Relaxed structures: R32 Ni3S2(01-12) on Pm-3m LaPb3(110)

3 cells of Ni3S2(01-12) on 2 of LaPb3(110), with [2-201] along [1-10]; the film is strained by +0.4% and −0.1% in the plane and +0.0% along its normal. The learned potential PET-MAD placed the film on the substrate, for up to three pairs of terminations. DFT then relaxed up to 6 Å on each side of the interface, with the rest of the substrate held and the rest of the film rigid, and the same atoms of each slab alone.

The interface (8 La, 45 Ni, 24 Pb and 30 S atoms), relaxed in r2SCAN+rVV10:
107
Lattice="0 6.9593 0 -9.842 0 0 0 0 40.32" pbc="T T F"
Pb -7.383 1.65 6.916
Pb -2.462 1.65 6.916
Pb -7.38 5.309 6.93
Pb -2.459 5.309 6.93
Pb -4.921 0.004 8.352
Pb 0 0.004 8.352
La -4.922 3.485 8.692
La -0.001 3.485 8.692
Pb -7.377 1.726 10.306
Pb -2.456 1.726 10.306
Pb -7.379 5.241 10.31
Pb -2.458 5.241 10.31
La -4.921 0 12.059
La 0 0 12.059
Pb -4.921 3.48 12.059
Pb 0 3.48 12.059
Pb -7.382 1.74 13.799
Pb -2.461 1.74 13.799
Pb -7.382 5.22 13.799
Pb -2.461 5.22 13.799
La -0.041 3.465 15.449
La -4.841 3.517 15.489
Pb -0.147 6.937 15.546
Pb -4.849 0.05 15.596
Pb -7.37 5.263 17.131
Pb -7.384 1.801 17.226
Pb -2.425 1.839 17.62
Pb -2.492 5.276 17.557
Pb -5.168 3.607 18.796
Pb -9.646 3.397 18.866
La -9.62 6.944 19.037
La -5.213 0.17 19.271
Ni -2.482 0.048 19.617
Ni -7.604 2.197 20.109
Ni -1.416 4.812 20.164
Ni -1.671 2.237 20.783
Ni -4.958 4.411 21.185
Ni -8.078 6.947 21.241
S -9.472 1.671 21.506
S -2.897 3.944 21.496
S -3.015 0.622 21.621
S -6.274 2.754 21.709
S -9.56 5.228 21.663
S -6.145 6.168 21.69
Ni -5.063 1.034 22.338
Ni -8.359 3.412 22.293
Ni -1.847 5.806 22.3
Ni -2.995 2.311 23.036
Ni -9.632 6.952 23.101
Ni -6.344 4.541 23.158
Ni -6.752 2.194 23.807
Ni -0.192 4.57 23.775
Ni -3.45 6.882 23.82
S -8.013 0.521 24.526
S -4.676 1.676 24.491
S -1.428 2.868 24.507
S -8.005 3.986 24.491
S -4.71 5.166 24.535
S -1.432 6.323 24.482
Ni -0.243 1.121 25.21
Ni -3.502 3.42 25.193
Ni -6.803 5.736 25.226
Ni -7.999 2.295 25.926
Ni -1.438 4.614 25.926
Ni -4.719 6.934 25.926
Ni -1.865 2.254 26.654
Ni -5.146 4.574 26.654
Ni -8.427 6.893 26.654
S -9.657 1.698 27.336
S -3.095 4.017 27.336
S -6.376 6.337 27.336
S -3.119 0.551 27.371
S -6.4 2.871 27.371
S -9.681 5.191 27.371
Ni -5.187 1.128 28.054
Ni -8.467 3.448 28.054
Ni -1.906 5.767 28.054
Ni -9.685 0.008 28.793
Ni -3.124 2.328 28.793
Ni -6.404 4.647 28.793
Ni -6.819 2.271 29.498
Ni -0.258 4.59 29.498
Ni -3.538 6.91 29.498
S -8.112 0.59 30.24
S -4.772 1.713 30.172
S -1.55 2.91 30.24
S -8.053 4.033 30.172
S -4.831 5.23 30.24
S -1.492 6.353 30.172
Ni -0.354 1.178 30.947
Ni -3.635 3.498 30.947
Ni -6.915 5.818 30.947
Ni -8.053 2.317 31.619
Ni -1.492 4.636 31.619
Ni -4.773 6.956 31.619
Ni -8.599 0.016 32.466
Ni -2.038 2.336 32.466
Ni -5.318 4.656 32.466
S -9.754 1.851 32.998
S -3.193 4.17 32.998
S -6.473 6.49 32.998
S -3.446 0.834 33.248
S -6.727 3.154 33.248
S -0.166 5.473 33.248
Ni -5.538 1.428 33.411
Ni -8.819 3.748 33.411
Ni -2.258 6.067 33.411

The strained slab of R32 Ni3S2(01-12) alone (45 Ni and 30 S atoms), relaxed in r2SCAN+rVV10:
75
Lattice="0 6.9593 0 -9.842 0 0 0 0 25.92" pbc="T T F"
S -9.258 2.261 6.652
S -2.697 4.581 6.652
S -5.978 6.901 6.651
Ni -7.208 1.74 7.003
Ni -0.647 4.06 7.003
Ni -3.927 6.38 7.003
S -2.542 0.998 7.51
S -5.823 3.317 7.51
S -9.103 5.637 7.51
Ni -5.023 1.33 8.082
Ni -8.303 3.65 8.082
Ni -1.742 5.97 8.082
Ni -0.714 2.066 8.349
Ni -3.994 4.386 8.348
Ni -7.275 6.705 8.349
Ni -3.02 2.259 9.1
Ni -6.3 4.579 9.1
Ni -9.581 6.899 9.1
Ni -6.794 2.207 9.598
Ni -0.232 4.526 9.598
Ni -3.513 6.846 9.598
S -4.736 1.681 10.347
S -8.017 4.001 10.347
S -1.456 6.32 10.347
S -7.973 0.542 10.388
S -1.411 2.862 10.388
S -4.692 5.182 10.388
Ni -0.257 1.116 11.089
Ni -3.537 3.436 11.089
Ni -6.818 5.756 11.089
Ni -4.714 0.004 11.787
Ni -7.995 2.324 11.787
Ni -1.434 4.644 11.787
Ni -1.861 2.283 12.516
Ni -5.142 4.603 12.516
Ni -8.422 6.922 12.516
S -3.115 0.58 13.232
S -9.652 1.727 13.198
S -6.396 2.9 13.232
S -3.091 4.046 13.198
S -9.677 5.22 13.232
S -6.372 6.366 13.198
Ni -5.183 1.157 13.915
Ni -8.463 3.477 13.915
Ni -1.902 5.796 13.915
Ni -9.681 0.037 14.654
Ni -3.119 2.357 14.654
Ni -6.4 4.676 14.654
Ni -6.815 2.3 15.359
Ni -0.254 4.619 15.359
Ni -3.534 6.939 15.359
S -4.768 1.742 16.033
S -8.049 4.062 16.033
S -1.488 6.382 16.033
S -8.107 0.619 16.101
S -1.546 2.939 16.101
S -4.827 5.259 16.101
Ni -0.35 1.207 16.808
Ni -3.631 3.527 16.808
Ni -6.911 5.847 16.808
Ni -4.769 0.026 17.48
Ni -8.049 2.346 17.48
Ni -1.488 4.665 17.48
Ni -8.595 0.045 18.327
Ni -2.033 2.365 18.327
Ni -5.314 4.685 18.327
S -9.75 1.88 18.859
S -3.189 4.199 18.859
S -6.469 6.519 18.859
S -3.442 0.863 19.109
S -6.723 3.183 19.109
S -0.161 5.502 19.109
Ni -5.534 1.457 19.272
Ni -8.815 3.777 19.272
Ni -2.254 6.096 19.272

The interface (8 La, 45 Ni, 24 Pb and 30 S atoms), relaxed in r2SCAN+rVV10:
107
Lattice="0 6.9593 0 -9.842 0 0 0 0 40.96" pbc="T T F"
Pb -7.383 1.65 6.683
Pb -2.462 1.65 6.683
Pb -7.38 5.309 6.697
Pb -2.459 5.309 6.697
Pb -4.921 0.004 8.119
Pb 0 0.004 8.119
La -4.922 3.485 8.459
La -0.001 3.485 8.459
Pb -7.377 1.726 10.073
Pb -2.456 1.726 10.073
Pb -7.379 5.241 10.077
Pb -2.458 5.241 10.077
La -4.921 0 11.826
La 0 0 11.826
Pb -4.921 3.48 11.826
Pb 0 3.48 11.826
Pb -7.382 1.74 13.566
Pb -2.461 1.74 13.566
Pb -7.382 5.22 13.566
Pb -2.461 5.22 13.566
Pb -4.931 0 15.249
La -9.827 3.446 15.301
La -4.925 3.476 15.272
Pb -0.037 6.924 15.322
Pb -2.46 5.243 16.947
Pb -7.405 1.733 16.986
Pb -7.392 5.2 16.962
Pb -2.438 1.906 17.059
La -4.783 0.003 18.689
La -0.134 6.934 18.906
Pb -0.211 3.448 19.049
Pb -6.819 2.881 19.845
S -3.84 4.406 20.063
S -7.393 6.456 20.117
S -2.538 0.582 20.258
Ni -2.517 2.739 20.608
Ni -5.846 5.048 20.786
Ni -8.608 1.418 21.065
Ni -6.164 0.796 21.33
Ni -3.741 6.1 21.512
Ni -0.287 3.351 21.634
Ni -1.05 1.063 22.053
Ni -4.244 3.678 22.17
Ni -7.614 5.945 22.27
S -2.187 2.994 22.81
S -8.934 0.662 23.018
S -5.382 1.906 22.954
S -8.72 4.172 22.956
S -5.489 5.37 22.958
S -2.199 6.421 23.028
Ni -7.55 2.355 23.485
Ni -1.011 4.665 23.627
Ni -4.289 0.137 23.658
Ni -2.217 1.304 24.302
Ni -5.513 3.621 24.326
Ni -8.817 5.892 24.372
Ni -5.939 1.254 25.073
Ni -9.186 3.524 25.059
Ni -2.632 5.882 25.105
S -7.148 2.995 25.744
S -3.881 0.686 25.779
S -0.628 1.855 25.788
S -3.908 4.175 25.788
S -0.598 5.301 25.776
S -7.189 6.495 25.788
Ni -9.256 0.113 26.471
Ni -2.695 2.432 26.471
Ni -5.976 4.752 26.471
Ni -7.18 1.302 27.199
Ni -0.618 3.622 27.199
Ni -3.899 5.942 27.199
Ni -1.046 1.261 27.928
Ni -4.326 3.581 27.928
Ni -7.607 5.901 27.928
S -8.837 0.705 28.61
S -5.58 1.878 28.645
S -2.276 3.025 28.61
S -8.861 4.198 28.645
S -5.556 5.344 28.61
S -2.3 6.518 28.645
Ni -4.374 0.143 29.331
Ni -7.655 2.463 29.331
Ni -1.093 4.782 29.331
Ni -2.287 1.314 30.067
Ni -5.567 3.634 30.067
Ni -8.848 5.954 30.067
Ni -6.019 1.275 30.781
Ni -9.299 3.595 30.781
Ni -2.738 5.915 30.781
S -3.972 0.755 31.446
S -7.253 3.075 31.446
S -0.692 5.395 31.446
S -0.687 1.877 31.502
S -3.968 4.197 31.502
S -7.249 6.516 31.502
Ni -9.342 0.071 32.221
Ni -2.781 2.391 32.221
Ni -6.062 4.71 32.221
Ni -7.387 1.455 32.767
Ni -0.826 3.774 32.767
Ni -4.106 6.094 32.767
Ni -0.833 1.53 33.638
Ni -4.113 3.849 33.638
Ni -7.394 6.169 33.638
S -8.768 0.749 34.297
S -2.207 3.069 34.297
S -5.488 5.389 34.297

The strained slab of R32 Ni3S2(01-12) alone (45 Ni and 30 S atoms), relaxed in r2SCAN+rVV10:
75
Lattice="0 6.9593 0 -9.842 0 0 0 0 28" pbc="T T F"
S -1.952 0.893 6.705
S -6.497 6.922 7.102
S -3.509 4.338 7.272
Ni -2.638 2.446 7.931
Ni -5.257 5.402 7.863
Ni -2.96 6.411 7.894
Ni -4.799 1.011 8.058
Ni -0.966 0.666 8.609
Ni -7.153 1.242 8.624
Ni -7.448 5.863 9.097
Ni -4.335 3.592 9.191
S -8.889 0.657 9.707
S -8.759 4.261 9.848
S -5.556 1.869 9.903
Ni -0.252 2.526 9.905
S -2.201 6.432 9.925
S -2.338 3.014 9.997
S -5.527 5.292 9.99
Ni -4.256 0.075 10.5
Ni -7.656 2.452 10.595
Ni -1.058 4.722 10.57
Ni -2.221 1.264 11.284
Ni -5.534 3.589 11.334
Ni -8.791 5.954 11.261
Ni -5.937 1.229 12.012
Ni -9.23 3.59 12.053
Ni -2.655 5.888 12.063
S -3.892 0.689 12.716
S -7.189 3.008 12.748
S -0.595 5.345 12.73
S -0.643 1.867 12.758
S -3.924 4.187 12.758
S -7.204 6.507 12.758
Ni -9.272 0.124 13.442
Ni -2.71 2.444 13.442
Ni -5.991 4.764 13.442
Ni -7.195 1.314 14.17
Ni -0.633 3.633 14.17
Ni -3.914 5.953 14.17
Ni -1.061 1.272 14.899
Ni -4.341 3.592 14.899
Ni -7.622 5.912 14.899
S -8.852 0.716 15.581
S -5.596 1.889 15.616
S -2.291 3.036 15.581
S -8.876 4.209 15.616
S -5.572 5.356 15.581
S -2.315 6.529 15.616
Ni -4.389 0.155 16.302
Ni -7.67 2.474 16.302
Ni -1.109 4.794 16.302
Ni -2.302 1.325 17.038
Ni -5.582 3.645 17.038
Ni -8.863 5.965 17.038
Ni -6.034 1.287 17.752
Ni -9.315 3.607 17.752
Ni -2.753 5.927 17.752
S -3.988 0.766 18.417
S -7.268 3.086 18.417
S -0.707 5.406 18.417
S -0.703 1.888 18.473
S -3.983 4.208 18.473
S -7.264 6.528 18.473
Ni -9.357 0.082 19.192
Ni -2.796 2.402 19.192
Ni -6.077 4.722 19.192
Ni -7.402 1.466 19.738
Ni -0.841 3.786 19.738
Ni -4.122 6.106 19.738
Ni -0.848 1.541 20.609
Ni -4.128 3.861 20.609
Ni -7.409 6.181 20.609
S -8.784 0.761 21.268
S -2.222 3.08 21.268
S -5.503 5.4 21.268

The interface (8 La, 45 Ni, 24 Pb and 30 S atoms), relaxed in r2SCAN+rVV10:
107
Lattice="0 6.9593 0 -9.842 0 0 0 0 40.32" pbc="T T F"
Pb -7.383 1.65 6.811
Pb -2.462 1.65 6.811
Pb -7.38 5.309 6.825
Pb -2.459 5.309 6.825
Pb -4.921 0.004 8.248
Pb 0 0.004 8.248
La -4.922 3.485 8.588
La -0.001 3.485 8.588
Pb -7.377 1.726 10.201
Pb -2.456 1.726 10.201
Pb -7.379 5.241 10.205
Pb -2.458 5.241 10.205
La -4.921 0 11.955
La 0 0 11.955
Pb -4.921 3.48 11.955
Pb 0 3.48 11.955
Pb -7.382 1.74 13.694
Pb -2.461 1.74 13.694
Pb -7.382 5.22 13.694
Pb -2.461 5.22 13.694
La -4.966 3.49 15.294
La -9.772 3.493 15.378
Pb -5.038 0.008 15.457
Pb -9.74 6.946 15.454
Pb -2.425 1.711 17.034
Pb -2.483 5.195 17.042
Pb -7.421 1.73 17.351
Pb -7.369 5.262 17.486
Pb -4.763 3.544 18.545
Pb -0.169 3.227 18.766
La -4.76 0.077 19.029
La -0.252 6.657 19.109
Ni -7.61 6.388 20.609
Ni -0.942 1.875 20.824
Ni -4.287 4.161 20.927
S -8.761 1.17 21.229
S -2.394 0.164 21.255
S -2.279 3.533 21.268
S -8.933 4.783 21.295
S -5.647 2.456 21.402
S -5.639 5.85 21.359
Ni -7.737 2.962 21.94
Ni -1.178 5.311 21.912
Ni -4.476 0.666 21.999
Ni -8.967 6.49 22.748
Ni -2.417 1.868 22.768
Ni -5.746 4.163 22.843
Ni -9.41 4.128 23.436
Ni -2.833 6.439 23.439
Ni -6.123 1.793 23.501
S -0.799 5.891 24.129
S -7.377 0.102 24.206
S -4.064 1.238 24.171
S -0.81 2.426 24.197
S -7.396 3.56 24.171
S -4.092 4.74 24.206
Ni -9.461 0.673 24.872
Ni -2.894 2.992 24.883
Ni -6.192 5.31 24.91
Ni -7.388 1.864 25.601
Ni -0.813 4.188 25.582
Ni -4.086 6.494 25.588
Ni -1.244 1.828 26.33
Ni -4.525 4.148 26.33
Ni -7.806 6.468 26.33
S -2.498 0.126 27.046
S -9.036 1.272 27.012
S -5.779 2.445 27.046
S -2.474 3.592 27.012
S -9.06 4.765 27.046
S -5.755 5.912 27.012
Ni -4.566 0.703 27.729
Ni -7.846 3.022 27.729
Ni -1.285 5.342 27.729
Ni -2.489 1.892 28.458
Ni -5.77 4.212 28.458
Ni -9.05 6.531 28.458
Ni -6.203 1.861 29.187
Ni -9.484 4.181 29.187
Ni -2.922 6.5 29.187
S -7.456 0.177 29.895
S -4.153 1.304 29.856
S -0.895 2.497 29.895
S -7.434 3.624 29.856
S -4.175 4.817 29.895
S -0.872 5.943 29.856
Ni -9.508 0.757 30.582
Ni -2.946 3.077 30.582
Ni -6.227 5.397 30.582
Ni -7.443 1.962 31.376
Ni -0.882 4.282 31.376
Ni -4.163 6.601 31.376
Ni -1.278 1.946 32.101
Ni -4.559 4.265 32.101
Ni -7.84 6.585 32.101
Ni -3.923 1.949 32.623
Ni -7.203 4.269 32.623
Ni -0.642 6.589 32.623
S -2.637 0.34 32.841
S -9.046 1.249 32.783
S -5.918 2.66 32.841
S -2.485 3.569 32.783
S -9.198 4.98 32.841
S -5.765 5.888 32.783
Ni -6.104 0.773 33.52
Ni -9.384 3.093 33.52
Ni -2.823 5.413 33.52

The strained slab of R32 Ni3S2(01-12) alone (45 Ni and 30 S atoms), relaxed in r2SCAN+rVV10:
75
Lattice="0 6.9593 0 -9.842 0 0 0 0 25.6" pbc="T T F"
S -8.304 1.04 6.643
S -1.742 3.36 6.643
S -5.023 5.679 6.644
S -2.156 0.196 6.921
S -5.437 2.515 6.921
S -8.717 4.835 6.921
Ni -0.48 1.565 6.974
Ni -3.76 3.884 6.974
Ni -7.041 6.204 6.974
Ni -4.369 0.637 7.458
Ni -7.65 2.957 7.458
Ni -1.089 5.277 7.458
Ni -2.426 1.962 8.31
Ni -5.706 4.282 8.311
Ni -8.987 6.601 8.311
Ni -6.075 1.804 8.942
Ni -9.356 4.124 8.942
Ni -2.795 6.444 8.942
S -4.054 1.251 9.688
S -7.334 3.571 9.688
S -0.773 5.891 9.688
S -7.381 0.127 9.775
S -0.82 2.447 9.775
S -4.101 4.767 9.775
Ni -9.474 0.704 10.451
Ni -2.913 3.023 10.451
Ni -6.193 5.343 10.451
Ni -7.354 1.884 11.133
Ni -0.793 4.203 11.133
Ni -4.074 6.523 11.133
Ni -1.245 1.853 11.888
Ni -4.525 4.173 11.888
Ni -7.806 6.493 11.888
S -2.499 0.151 12.604
S -9.036 1.297 12.57
S -5.779 2.471 12.604
S -2.475 3.617 12.57
S -9.06 4.79 12.604
S -5.755 5.937 12.57
Ni -4.566 0.728 13.287
Ni -7.847 3.048 13.287
Ni -1.286 5.367 13.287
Ni -2.49 1.917 14.016
Ni -5.77 4.237 14.016
Ni -9.051 6.557 14.016
Ni -6.203 1.886 14.746
Ni -9.484 4.206 14.746
Ni -2.923 6.526 14.746
S -4.153 1.329 15.414
S -7.434 3.649 15.414
S -0.873 5.969 15.414
S -7.457 0.202 15.453
S -0.895 2.522 15.453
S -4.176 4.842 15.453
Ni -9.508 0.783 16.141
Ni -2.947 3.102 16.141
Ni -6.227 5.422 16.141
Ni -7.444 1.987 16.934
Ni -0.882 4.307 16.934
Ni -4.163 6.627 16.934
Ni -1.279 1.971 17.659
Ni -4.559 4.291 17.659
Ni -7.84 6.61 17.659
Ni -3.923 1.974 18.182
Ni -7.204 4.294 18.182
Ni -0.642 6.614 18.182
S -9.046 1.274 18.341
S -2.485 3.594 18.341
S -5.766 5.914 18.341
S -2.637 0.365 18.399
S -5.918 2.685 18.399
S -9.199 5.005 18.399
Ni -6.104 0.798 19.078
Ni -9.385 3.118 19.078
Ni -2.823 5.438 19.078
